Relaxed structures from a DFT study of a Si vacancy near the interface of SiO2 on Si0.75Ge0.25(001) strained to Si

They can include metastable forms and reference structures, such as a clean host or a free molecule. Learned potentials proposed many of the starting structures, and made any amorphous part.

A periodic cell (Ge20H6O69Si112, charge -3, net moment 1 μB), relaxed in r2SCAN:
207
Lattice="10.8886 0 0 0 10.8886 0 0.5327 0.1803 30.2467" pbc="T T T"
O 2.813 8.171 0.156
O 8.331 2.683 0.262
Si 1.665 7.076 0.65
Si 4.416 4.095 0.678
Si 3.932 9.29 0.671
Si 1.303 1.272 0.781
Si 7.259 1.543 0.814
Si 7.49 7.365 0.787
Si 9.171 9.095 0.801
Si 9.453 3.729 0.898
Si 2.816 5.376 1.879
Si 8.356 5.506 2
Si 0.112 8.183 2.021
Si 5.595 8.172 1.954
Si 2.818 10.887 2.035
Si 5.689 2.746 2.095
Si 8.299 10.831 2.153
Si 10.919 2.529 2.266
Si 4.218 6.753 3.271
Si 4.217 1.376 3.367
Si 1.49 4.041 3.361
Si 7.031 4.123 3.424
Si 9.718 6.782 3.436
Si 1.481 9.503 3.432
Si 6.848 9.523 3.439
Si 9.628 1.179 3.649
Si 2.857 2.714 4.749
Si 2.863 8.075 4.704
Si 8.348 2.752 4.832
Ge 5.539 5.416 4.752
Ge 0.24 5.47 4.837
Si 8.303 8.183 4.756
Ge 5.508 10.888 4.834
Ge 10.967 10.634 5.025
Ge 1.5 1.33 6.194
Ge 6.942 1.41 6.197
Si 4.174 4.072 6.164
Si 9.684 4.122 6.198
Ge 6.94 6.818 6.151
Si 4.114 9.481 6.157
Ge 1.381 7.072 6.327
Si 9.61 9.184 6.463
Si 2.838 5.51 7.473
Si 5.543 8.203 7.522
Si 8.308 10.854 7.545
Si 11.019 2.744 7.553
Si 5.56 2.782 7.561
Si 8.432 5.596 7.564
Si 2.757 10.77 7.608
Si 9.923 7.349 8.452
Si 1.249 9.262 8.727
Si 4.141 1.389 8.827
Si 7.013 4.163 8.84
Si 9.65 1.37 8.906
Si 1.508 4.139 8.859
Si 4.185 6.846 8.888
Si 6.887 9.577 8.901
Ge 10.953 5.621 10.051
Si 8.371 8.207 10.085
Ge 5.494 0.076 10.248
Si 2.87 2.785 10.225
Si 8.324 2.798 10.247
Ge 5.596 5.471 10.244
Si 2.811 8.262 10.2
Ge 11.053 10.829 10.22
Ge 1.524 1.399 11.622
Si 4.231 4.1 11.643
Si 9.709 4.181 11.576
Ge 1.516 6.812 11.596
Ge 7.031 6.891 11.595
Si 9.594 9.52 11.587
Si 4.147 9.593 11.632
Ge 6.905 1.459 11.654
Si 10.944 8.139 12.938
Si 5.583 8.275 12.919
Si 8.239 10.864 12.947
Si 11.043 2.794 12.957
Si 2.916 5.469 13.01
Si 8.357 5.474 13.015
Si 5.541 2.813 13.116
Si 2.854 10.943 13.088
Si 9.629 1.351 14.188
Si 4.282 6.932 14.3
Si 1.413 9.468 14.265
Si 1.562 4.092 14.353
Si 6.996 4.176 14.43
Si 9.655 6.84 14.436
Si 6.883 9.562 14.379
Si 4.183 1.451 14.52
Si 10.893 10.791 15.532
Si 8.378 2.689 15.647
Si 2.811 8.196 15.645
Ge 11.097 5.453 15.762
Ge 5.773 5.769 15.776
Si 8.275 8.246 15.758
Si 3.021 3.007 15.901
Ge 5.582 10.947 15.867
O 1.067 0.885 16.318
Si 10.077 3.66 16.927
Si 4.213 4.639 17.024
Si 9.414 9.788 17.037
Si 7.307 1.196 17.099
Si 1.824 6.607 17.062
Si 3.964 9.631 17.063
Si 0.804 2.05 17.405
O 2.313 2.661 17.417
Ge 6.94 7.2 17.456
O 3.04 5.645 17.617
O 8.376 10.941 17.627
H 3.048 10.539 17.813
O 5.022 4.023 18.313
H 9.659 4.019 18.299
O 6.815 2.044 18.423
O 1.115 7.242 18.399
O 9.999 9.011 18.383
Si 5.35 8.575 18.573
O 11.202 1.295 18.766
Si 6.322 3.443 19.061
Si 10.639 7.71 19.109
O 7.551 4.507 19.153
O 9.595 6.457 19.179
Si 8.007 6.071 19.347
O 5.947 9.864 19.447
O 4.777 7.555 19.759
Si 10.909 1.287 20.338
O 5.835 3.144 20.569
O 11.059 8.171 20.615
O 9.321 1.224 20.723
O 0.65 2.639 20.935
Si 5.638 10.434 20.925
O 4.642 0.815 20.987
O 7.765 6.353 20.962
O 0.685 10.819 20.953
O 3.252 2.994 21.23
Si 4.718 2.373 21.427
Si 4.588 7.697 21.358
O 1.6 4.997 21.638
Si 10.923 9.464 21.564
O 7.025 10.937 21.568
O 3.066 7.29 21.732
Si 8.587 0.273 21.822
Si 1.785 3.377 21.8
O 4.937 9.232 21.774
O 9.337 9.727 21.809
O 5.546 6.713 22.209
Si 7.043 6.136 22.396
Si 2.343 6.103 22.555
O 6.998 4.573 22.859
O 5.216 2.551 22.963
O 0.761 9.192 22.975
O 8.746 0.939 23.28
O 1.545 2.861 23.311
O 3.47 5.268 23.364
O 1.335 6.729 23.645
O 7.748 6.967 23.602
Si 6.211 3.512 23.809
H 1.993 3.278 24.055
Si 0.672 8.108 24.165
O 10.035 7.796 24.518
O 7.212 2.56 24.647
Si 8.095 1.203 24.729
O 5.345 4.361 24.882
Si 3.925 5.122 24.901
Si 8.603 7.233 24.954
O 7.186 10.806 25.165
O 1.418 8.677 25.457
O 2.755 4.208 25.563
O 4.056 6.577 25.57
O 9.33 1.447 25.738
O 8.77 5.833 25.762
O 7.948 8.372 25.91
O 5.434 8.832 25.969
H 2.865 10.624 26.146
Si 6.878 9.564 26.182
O 0.766 2.688 26.393
Si 4.542 7.662 26.679
Si 2.151 9.456 26.675
Si 10.161 2.233 26.881
Si 2.041 3.564 26.874
O 9.354 3.608 27.201
Si 8.981 5.19 27.245
O 3.233 8.394 27.29
O 3.128 2.61 27.583
O 5.28 4.155 27.648
O 1.047 9.948 27.742
O 6.922 10.185 27.674
O 1.622 4.777 27.835
O 5.397 6.831 27.776
O 5.386 1.442 27.975
O 7.591 5.359 28.031
O 10.188 6.005 27.97
O 10.341 1.182 28.094
Si 4.581 2.814 28.273
Si 6.016 5.438 28.354
Si 6.148 0.23 28.768
Si 11.038 10.777 28.819
Si 0.583 5.503 28.852
O 1.381 6.715 29.543
O 9.943 9.775 29.457
H 7.754 7.32 29.588
O 5.079 10.195 29.551
O 7.224 0.928 29.731
O 4.452 3.109 29.847
O 10.929 4.398 29.88
O 5.776 5.346 29.947
O 1.066 0.383 30.029
H 2.376 2.468 30.117

A periodic cell (Ge20H6O69Si112, charge -1, net moment 1 μB), relaxed in r2SCAN:
207
Lattice="10.8886 0 0 0 10.8886 0 0.5327 0.1803 30.2467" pbc="T T T"
O 2.845 8.162 0.184
O 8.361 2.671 0.288
Si 1.682 7.071 0.639
Si 4.423 4.091 0.657
Si 3.959 9.291 0.677
Si 1.304 1.278 0.782
Si 7.281 1.528 0.806
Si 7.501 7.347 0.787
Si 9.186 9.079 0.783
Si 9.479 3.72 0.913
Si 2.822 5.375 1.871
Si 8.368 5.493 2.007
Si 0.126 8.178 2.013
Si 5.626 8.172 1.974
Si 2.827 10.889 2.025
Si 5.702 2.74 2.07
Si 8.328 10.812 2.147
Si 0.056 2.531 2.304
Si 4.229 1.382 3.344
Si 4.224 6.742 3.256
Si 1.506 4.069 3.381
Si 7.036 4.104 3.411
Si 9.728 6.783 3.429
Si 1.483 9.513 3.419
Si 6.896 9.519 3.462
Si 9.646 1.145 3.659
Si 2.868 2.716 4.734
Ge 5.528 5.393 4.718
Si 2.909 8.127 4.677
Si 8.355 2.725 4.814
Si 8.333 8.146 4.795
Ge 5.539 10.901 4.803
Ge 0.219 5.49 4.86
Ge 0.098 10.592 5.062
Si 4.191 4.056 6.145
Ge 6.893 6.8 6.12
Si 4.163 9.51 6.136
Ge 1.506 1.343 6.17
Ge 6.975 1.373 6.194
Si 9.682 4.092 6.181
Ge 1.504 7.052 6.291
Si 9.653 9.101 6.554
Si 11.018 2.734 7.543
Si 5.576 2.759 7.548
Si 2.88 5.491 7.503
Si 8.301 5.475 7.498
Si 5.542 8.203 7.516
Si 8.328 10.817 7.584
Si 2.848 10.854 7.556
Si 9.604 7.163 8.504
Si 1.422 9.368 8.674
Si 4.157 1.435 8.846
Si 1.494 4.144 8.836
Si 9.655 1.366 8.905
Si 6.969 4.11 8.875
Si 4.21 6.844 8.9
Si 6.849 9.591 8.911
Ge 10.966 5.66 10.014
Si 8.271 8.217 10.149
Si 2.847 2.805 10.232
Si 2.844 8.268 10.197
Ge 11.052 10.804 10.181
Ge 5.483 0.104 10.263
Si 8.323 2.78 10.255
Ge 5.585 5.458 10.263
Si 9.678 4.218 11.543
Ge 1.517 1.385 11.602
Ge 1.503 6.856 11.581
Ge 6.981 6.871 11.646
Si 9.598 9.512 11.575
Si 4.147 9.614 11.644
Ge 6.9 1.466 11.674
Si 4.21 4.104 11.655
Si 11.037 2.815 12.913
Si 10.931 8.148 12.947
Si 5.56 8.288 12.941
Si 8.241 10.866 12.939
Si 2.892 5.486 12.997
Si 8.346 5.479 13.03
Si 5.528 2.822 13.127
Si 2.843 10.953 13.091
Si 9.616 1.381 14.164
Si 1.551 4.096 14.335
Si 4.255 6.942 14.309
Si 1.402 9.483 14.265
Si 6.979 4.183 14.442
Si 9.648 6.842 14.445
Si 6.886 9.569 14.384
Si 4.175 1.453 14.524
Si 10.88 10.822 15.516
Si 8.366 2.696 15.645
Si 2.793 8.209 15.652
Ge 11.09 5.445 15.755
Ge 5.759 5.782 15.779
Si 8.264 8.245 15.765
Si 3.009 3.013 15.893
Ge 5.575 10.949 15.867
O 1.056 0.908 16.3
Si 10.064 3.663 16.927
Si 4.204 4.639 17.023
Si 9.407 9.799 17.029
Si 7.295 1.203 17.101
Si 1.812 6.608 17.062
Si 3.953 9.642 17.066
Si 0.793 2.054 17.413
O 2.298 2.678 17.4
Ge 6.924 7.209 17.462
O 3.032 5.65 17.6
O 8.365 10.946 17.609
H 3.033 10.572 17.779
O 5.016 4.019 18.297
H 9.634 4.043 18.286
O 6.807 2.053 18.413
O 1.098 7.237 18.387
O 10.015 9.023 18.353
Si 5.333 8.588 18.586
O 11.195 1.29 18.759
Si 6.311 3.448 19.066
O 7.539 4.515 19.134
Si 10.632 7.722 19.109
O 9.576 6.479 19.158
Si 7.999 6.071 19.356
O 5.936 9.878 19.437
O 4.77 7.558 19.754
Si 10.908 1.29 20.342
O 5.821 3.153 20.566
O 11.054 8.186 20.604
O 9.319 1.223 20.716
O 0.649 2.651 20.914
Si 5.634 10.442 20.928
O 4.64 0.823 20.981
O 7.759 6.351 20.96
O 0.69 10.825 20.951
O 3.244 3.002 21.232
Si 4.708 2.378 21.433
Si 4.582 7.698 21.361
O 1.589 5.005 21.644
Si 10.928 9.473 21.571
O 7.028 10.936 21.559
O 3.061 7.288 21.727
Si 8.587 0.277 21.823
Si 1.775 3.385 21.799
O 4.934 9.234 21.765
O 9.342 9.733 21.813
O 5.545 6.715 22.202
Si 7.038 6.131 22.401
Si 2.342 6.105 22.561
O 6.992 4.567 22.853
O 5.215 2.549 22.965
O 0.772 9.191 22.975
O 8.742 0.948 23.278
O 1.524 2.857 23.303
O 3.471 5.262 23.36
O 7.743 6.954 23.609
O 1.355 6.739 23.665
Si 6.21 3.51 23.812
H 1.976 3.265 24.05
Si 0.674 8.113 24.171
O 10.032 7.793 24.499
Si 8.095 1.206 24.728
O 7.209 2.56 24.654
O 5.346 4.361 24.887
Si 3.926 5.121 24.896
Si 8.609 7.228 24.952
O 7.193 10.805 25.169
O 1.386 8.691 25.482
O 2.757 4.211 25.569
O 4.058 6.578 25.565
O 9.33 1.448 25.741
O 8.79 5.836 25.776
O 7.956 8.365 25.913
O 5.441 8.833 25.97
H 2.871 10.626 26.132
Si 6.888 9.558 26.174
O 0.77 2.683 26.401
Si 4.544 7.663 26.669
Si 2.159 9.465 26.675
Si 10.162 2.231 26.879
Si 2.048 3.555 26.871
O 9.36 3.604 27.221
Si 8.987 5.186 27.252
O 3.24 8.398 27.289
O 3.135 2.598 27.582
O 5.291 4.147 27.656
O 6.934 10.173 27.676
O 5.394 6.83 27.777
O 1.097 9.972 27.784
O 1.636 4.756 27.857
O 5.4 1.438 27.998
O 7.598 5.363 28.045
O 10.19 5.988 28.006
O 10.339 1.18 28.102
Si 4.585 2.808 28.267
Si 6.019 5.44 28.343
Si 6.173 0.222 28.762
Si 11.041 10.783 28.823
Si 0.598 5.491 28.858
O 1.397 6.712 29.548
O 9.953 9.756 29.452
H 7.748 7.293 29.598
O 5.114 10.193 29.576
O 7.257 0.91 29.734
O 4.44 3.107 29.848
O 10.972 4.402 29.928
O 5.772 5.353 29.946
O 1.002 0.396 30.091
H 2.37 2.463 30.105

A periodic cell (Ge20H6O69Si112), relaxed in r2SCAN:
207
Lattice="10.8886 0 0 0 10.8886 0 0.5327 0.1803 30.2467" pbc="T T T"
O 2.79 8.152 0.175
O 8.306 2.664 0.263
Si 4.385 4.087 0.648
Si 1.632 7.06 0.623
Si 1.255 1.236 0.749
Si 3.903 9.283 0.652
Si 7.225 1.528 0.785
Si 7.415 7.345 0.781
Si 9.111 9.08 0.768
Si 9.431 3.715 0.868
Si 2.788 5.372 1.875
Si 8.304 5.482 1.964
Si 0.066 8.17 1.984
Si 5.537 8.169 1.977
Si 2.788 10.879 2.012
Si 5.653 2.734 2.071
Si 8.259 10.816 2.135
Si 10.892 2.512 2.248
Si 4.183 1.369 3.341
Si 1.484 4.005 3.327
Si 4.154 6.733 3.3
Si 6.986 4.112 3.395
Si 9.664 6.771 3.377
Si 1.427 9.505 3.388
Si 6.804 9.532 3.429
Si 9.581 1.171 3.621
Ge 5.524 5.415 4.747
Si 2.797 8.13 4.73
Si 8.254 8.156 4.717
Si 2.833 2.7 4.751
Si 8.293 2.733 4.807
Ge 0.111 5.37 4.754
Ge 5.46 10.884 4.826
Ge 10.961 10.655 4.989
Si 4.171 4.061 6.135
Ge 6.929 6.803 6.148
Ge 1.48 1.321 6.193
Ge 6.898 1.398 6.175
Si 9.631 4.066 6.192
Ge 1.412 6.783 6.199
Si 4.097 9.479 6.179
Si 9.561 9.221 6.361
Si 8.489 5.634 7.535
Si 5.545 8.194 7.52
Si 11.008 2.733 7.551
Si 5.561 2.796 7.585
Si 2.866 5.46 7.572
Si 2.723 10.753 7.606
Si 8.299 10.873 7.553
Si 10.139 7.455 8.359
Si 4.148 1.366 8.835
Si 7.056 4.194 8.839
Si 9.657 1.371 8.914
Si 1.516 4.084 8.88
Si 4.21 6.862 8.921
Si 1.265 9.288 8.882
Si 6.912 9.563 8.882
Ge 11.039 5.649 10.07
Si 8.475 8.256 10.065
Ge 5.538 0.078 10.263
Si 2.91 2.768 10.265
Si 8.34 2.812 10.252
Ge 5.637 5.481 10.255
Si 2.857 8.255 10.28
Ge 11.053 10.883 10.289
Si 9.721 4.215 11.562
Ge 7.109 6.901 11.565
Si 9.629 9.539 11.63
Ge 1.569 1.411 11.666
Ge 6.928 1.478 11.665
Si 4.271 4.11 11.653
Ge 1.553 6.82 11.658
Si 4.198 9.611 11.663
Si 5.649 8.285 12.916
Si 11.08 2.832 12.958
Si 2.962 5.462 13.042
Si 8.39 5.493 13.03
Si 10.972 8.151 12.982
Si 8.253 10.889 12.967
Si 5.57 2.828 13.14
Si 2.895 10.949 13.122
Si 9.653 1.386 14.182
Si 4.342 6.935 14.303
Si 1.455 9.479 14.289
Si 1.597 4.099 14.378
Si 7.027 4.192 14.447
Si 6.92 9.572 14.4
Si 4.219 1.461 14.542
Si 9.683 6.847 14.467
Si 10.926 10.824 15.53
Si 2.862 8.197 15.647
Si 8.413 2.71 15.661
Ge 11.13 5.457 15.78
Ge 5.811 5.779 15.8
Si 8.299 8.252 15.782
Si 3.048 3.006 15.931
Ge 5.611 10.953 15.882
O 1.095 0.933 16.288
Si 10.11 3.672 16.952
Si 4.247 4.642 17.044
Si 9.449 9.807 17.044
Si 7.335 1.212 17.111
Si 1.86 6.618 17.075
Si 3.991 9.641 17.07
Si 0.829 2.051 17.432
O 2.341 2.665 17.434
Ge 6.965 7.213 17.482
O 3.073 5.653 17.612
O 8.406 10.956 17.611
H 3.048 10.563 17.764
O 5.062 4.032 18.315
H 9.675 4.051 18.308
O 6.843 2.06 18.417
O 1.142 7.262 18.388
O 10.048 9.026 18.362
Si 5.363 8.591 18.598
O 11.205 1.257 18.749
Si 6.356 3.452 19.082
O 7.586 4.517 19.14
Si 10.672 7.729 19.121
O 9.62 6.482 19.165
Si 8.043 6.073 19.37
O 5.96 9.887 19.438
O 4.788 7.565 19.756
Si 10.927 1.294 20.339
O 5.865 3.151 20.578
O 11.088 8.195 20.614
O 9.341 1.243 20.725
O 0.682 2.668 20.86
Si 5.65 10.456 20.928
O 4.65 0.834 20.971
O 7.783 6.357 20.965
O 0.707 10.837 20.965
O 3.272 3.026 21.199
Si 4.726 2.388 21.426
Si 4.596 7.71 21.366
O 1.609 5.021 21.612
Si 10.937 9.484 21.577
O 7.04 10.964 21.552
O 3.075 7.307 21.731
Si 8.6 0.289 21.821
Si 1.798 3.4 21.76
O 4.954 9.246 21.764
O 9.346 9.74 21.789
O 5.56 6.722 22.2
Si 7.051 6.138 22.403
Si 2.346 6.116 22.547
O 6.999 4.578 22.862
O 5.21 2.563 22.964
O 0.752 9.201 22.993
O 8.75 0.938 23.287
O 1.535 2.86 23.258
O 3.469 5.272 23.355
O 1.34 6.738 23.642
O 7.76 6.972 23.601
Si 6.208 3.519 23.813
H 1.993 3.25 24.009
Si 0.672 8.107 24.175
O 10.042 7.784 24.551
Si 8.074 1.197 24.724
O 7.203 2.56 24.65
O 5.341 4.369 24.888
Si 3.913 5.115 24.891
Si 8.601 7.232 24.96
O 7.157 10.801 25.153
O 2.748 4.185 25.548
O 1.42 8.679 25.469
O 4.021 6.561 25.587
O 9.291 1.421 25.764
O 8.744 5.829 25.777
O 7.936 8.368 25.914
O 5.413 8.818 25.96
Si 6.856 9.554 26.158
H 2.84 10.642 26.194
O 0.737 2.67 26.374
Si 4.519 7.655 26.673
Si 2.141 9.453 26.689
Si 2.01 3.549 26.84
Si 10.137 2.221 26.875
O 9.344 3.599 27.224
Si 8.949 5.176 27.246
O 3.227 8.397 27.313
O 3.079 2.599 27.591
O 5.242 4.145 27.662
O 6.89 10.175 27.662
O 1.584 4.763 27.809
O 5.376 6.829 27.784
O 1.033 9.916 27.78
O 5.343 1.437 27.997
O 10.14 5.996 28.007
O 10.335 1.181 28.111
O 7.565 5.335 28.056
Si 4.531 2.808 28.265
Si 5.986 5.432 28.34
Si 6.119 0.215 28.742
Si 0.557 5.482 28.825
Si 10.995 10.753 28.808
O 9.877 9.754 29.442
O 1.364 6.687 29.539
H 7.647 7.314 29.592
O 5.064 10.18 29.56
O 7.193 0.901 29.73
O 4.384 3.107 29.852
O 10.938 4.386 29.896
O 5.74 5.344 29.949
O 0.968 0.321 30.092
H 2.323 2.409 30.061

A periodic cell (Ge20H6O69Si112), relaxed in r2SCAN:
207
Lattice="10.8886 0 0 0 10.8886 0 0.5327 0.1803 30.2467" pbc="T T T"
O 2.852 8.232 0.17
O 8.366 2.736 0.27
Si 1.706 7.129 0.625
Si 3.969 9.355 0.647
Si 1.319 1.328 0.723
Si 4.466 4.156 0.659
Si 7.288 1.599 0.798
Si 7.496 7.438 0.794
Si 9.189 9.173 0.802
Si 9.475 3.814 0.854
Si 2.892 5.457 1.896
Si 2.862 0.085 1.986
Si 8.361 5.568 1.986
Si 0.141 8.239 1.984
Si 5.618 8.255 1.973
Si 5.737 2.821 2.095
Si 8.335 0.035 2.173
Si 0.079 2.641 2.204
Si 4.254 1.447 3.338
Si 1.556 4.092 3.327
Si 4.291 6.824 3.325
Si 1.507 9.595 3.348
Si 7.054 4.208 3.445
Si 9.745 6.844 3.388
Si 6.87 9.607 3.437
Si 9.648 1.383 3.607
Si 2.931 2.804 4.746
Si 2.901 8.209 4.669
Si 8.335 8.233 4.721
Ge 5.545 0.088 4.829
Ge 0.191 5.439 4.768
Si 8.371 2.909 4.915
Ge 5.666 5.518 4.864
Ge 0.155 10.853 4.859
Ge 1.552 1.421 6.144
Ge 1.545 6.885 6.134
Si 4.175 9.54 6.131
Ge 6.964 1.484 6.215
Si 4.26 4.123 6.191
Si 9.651 9.493 6.194
Si 9.716 4.285 6.336
Ge 7.153 6.891 6.305
Si 2.865 5.462 7.531
Si 10.8 7.947 7.537
Si 5.544 8.2 7.546
Si 8.298 10.888 7.539
Si 11.01 2.742 7.573
Si 5.663 2.885 7.618
Si 2.819 10.851 7.567
Si 9.007 6.145 8.268
Si 4.21 1.418 8.83
Si 1.365 9.398 8.817
Si 9.619 1.372 8.919
Si 1.51 4.065 8.876
Si 7.158 4.296 8.9
Si 4.2 6.815 8.912
Si 6.909 9.527 8.881
Si 8.234 7.938 10.043
Ge 10.78 5.352 10.09
Si 2.777 8.16 10.234
Si 2.857 2.704 10.269
Si 8.246 2.731 10.292
Ge 5.551 5.389 10.287
Ge 10.951 10.789 10.251
Ge 5.482 10.894 10.262
Ge 1.367 6.726 11.539
Si 9.528 9.325 11.503
Ge 1.489 1.311 11.632
Si 4.104 9.528 11.637
Ge 6.852 1.379 11.687
Si 4.18 4.031 11.675
Si 9.617 4.018 11.686
Ge 6.924 6.803 11.678
Si 8.181 10.719 12.895
Si 11.013 2.665 13.016
Si 2.81 5.39 12.987
Si 10.874 8.05 12.95
Si 5.497 8.211 12.971
Si 5.492 2.744 13.148
Si 8.287 5.392 13.073
Si 2.812 10.862 13.108
Si 9.564 1.206 14.17
Si 4.19 6.84 14.309
Si 1.366 9.377 14.265
Si 1.512 4.014 14.374
Si 6.837 9.488 14.395
Si 4.138 1.375 14.534
Si 6.931 4.095 14.477
Si 9.6 6.759 14.469
Si 10.85 10.701 15.545
Si 8.332 2.579 15.629
Si 2.752 8.114 15.664
Ge 11.043 5.367 15.787
Ge 5.708 5.707 15.801
Si 8.223 8.178 15.777
Si 2.989 2.938 15.916
Ge 5.538 10.878 15.881
O 1.018 0.836 16.272
Si 10.021 3.56 16.92
Si 7.261 1.129 17.119
Si 4.168 4.566 17.061
Si 1.769 6.531 17.094
Si 3.909 9.567 17.063
Si 9.371 9.718 17.064
Si 0.762 1.966 17.406
O 2.269 2.584 17.407
Ge 6.884 7.154 17.473
O 2.982 5.564 17.628
O 8.329 10.871 17.624
H 2.976 10.501 17.752
H 9.549 3.916 18.27
O 4.986 3.957 18.332
O 6.782 2 18.415
O 1.068 7.186 18.409
O 9.959 8.943 18.388
Si 5.298 8.548 18.599
O 11.169 1.203 18.748
Si 6.294 3.39 19.086
O 7.516 4.463 19.136
Si 10.599 7.652 19.141
O 9.556 6.397 19.158
Si 7.974 6.017 19.358
O 5.889 9.85 19.436
O 4.736 7.518 19.76
Si 10.909 1.231 20.339
O 5.833 3.095 20.591
O 11.013 8.123 20.633
O 9.322 1.177 20.714
O 0.672 2.592 20.889
O 7.726 6.337 20.948
Si 5.623 10.403 20.942
O 0.69 10.763 20.939
O 4.635 0.787 21.026
O 3.254 2.976 21.251
Si 4.551 7.663 21.369
Si 4.711 2.344 21.468
O 7.032 10.88 21.548
O 1.578 4.962 21.643
Si 10.924 9.427 21.587
O 3.026 7.263 21.727
Si 8.585 0.248 21.833
Si 1.772 3.342 21.795
O 4.923 9.193 21.773
O 9.348 9.709 21.86
O 5.515 6.674 22.201
Si 7.017 6.12 22.397
Si 2.318 6.071 22.561
O 7.001 4.558 22.847
O 5.221 2.538 22.996
O 0.797 9.155 22.976
O 8.727 0.964 23.267
O 1.51 2.817 23.299
O 3.468 5.255 23.357
O 7.713 6.97 23.592
O 1.325 6.691 23.669
Si 6.219 3.515 23.822
H 1.966 3.227 24.041
Si 0.665 8.078 24.17
O 10.013 7.795 24.478
Si 8.11 1.231 24.728
O 7.225 2.584 24.675
O 5.364 4.389 24.886
Si 3.942 5.142 24.887
Si 8.586 7.243 24.93
O 7.209 10.831 25.172
O 1.372 8.642 25.491
O 2.785 4.225 25.567
O 4.076 6.603 25.556
O 9.356 1.482 25.731
O 8.76 5.846 25.749
O 7.946 8.379 25.903
O 5.439 8.879 25.982
H 2.826 10.622 26.104
Si 6.896 9.586 26.172
O 0.794 2.719 26.411
Si 4.55 7.692 26.661
Si 2.138 9.453 26.662
Si 10.18 2.272 26.869
Si 2.072 3.594 26.871
O 9.383 3.648 27.217
Si 9.005 5.231 27.228
O 3.238 8.412 27.288
O 3.155 2.652 27.612
O 5.327 4.193 27.669
O 6.964 10.215 27.674
O 1.667 4.817 27.837
O 5.414 6.872 27.772
O 1.068 9.962 27.77
O 10.224 6.065 27.933
O 5.422 1.49 27.998
O 10.356 1.223 28.098
O 7.638 5.419 28.064
Si 4.613 2.861 28.277
Si 6.055 5.493 28.34
Si 6.196 0.269 28.746
Si 0.616 5.566 28.804
Si 11.047 10.816 28.801
O 1.426 6.756 29.544
O 9.94 9.831 29.471
O 5.135 10.231 29.55
H 7.752 7.402 29.6
O 7.255 0.96 29.748
O 4.479 3.161 29.867
O 10.942 4.49 29.86
O 5.811 5.415 29.949
H 2.386 2.507 30.041
O 1.048 0.411 30.056
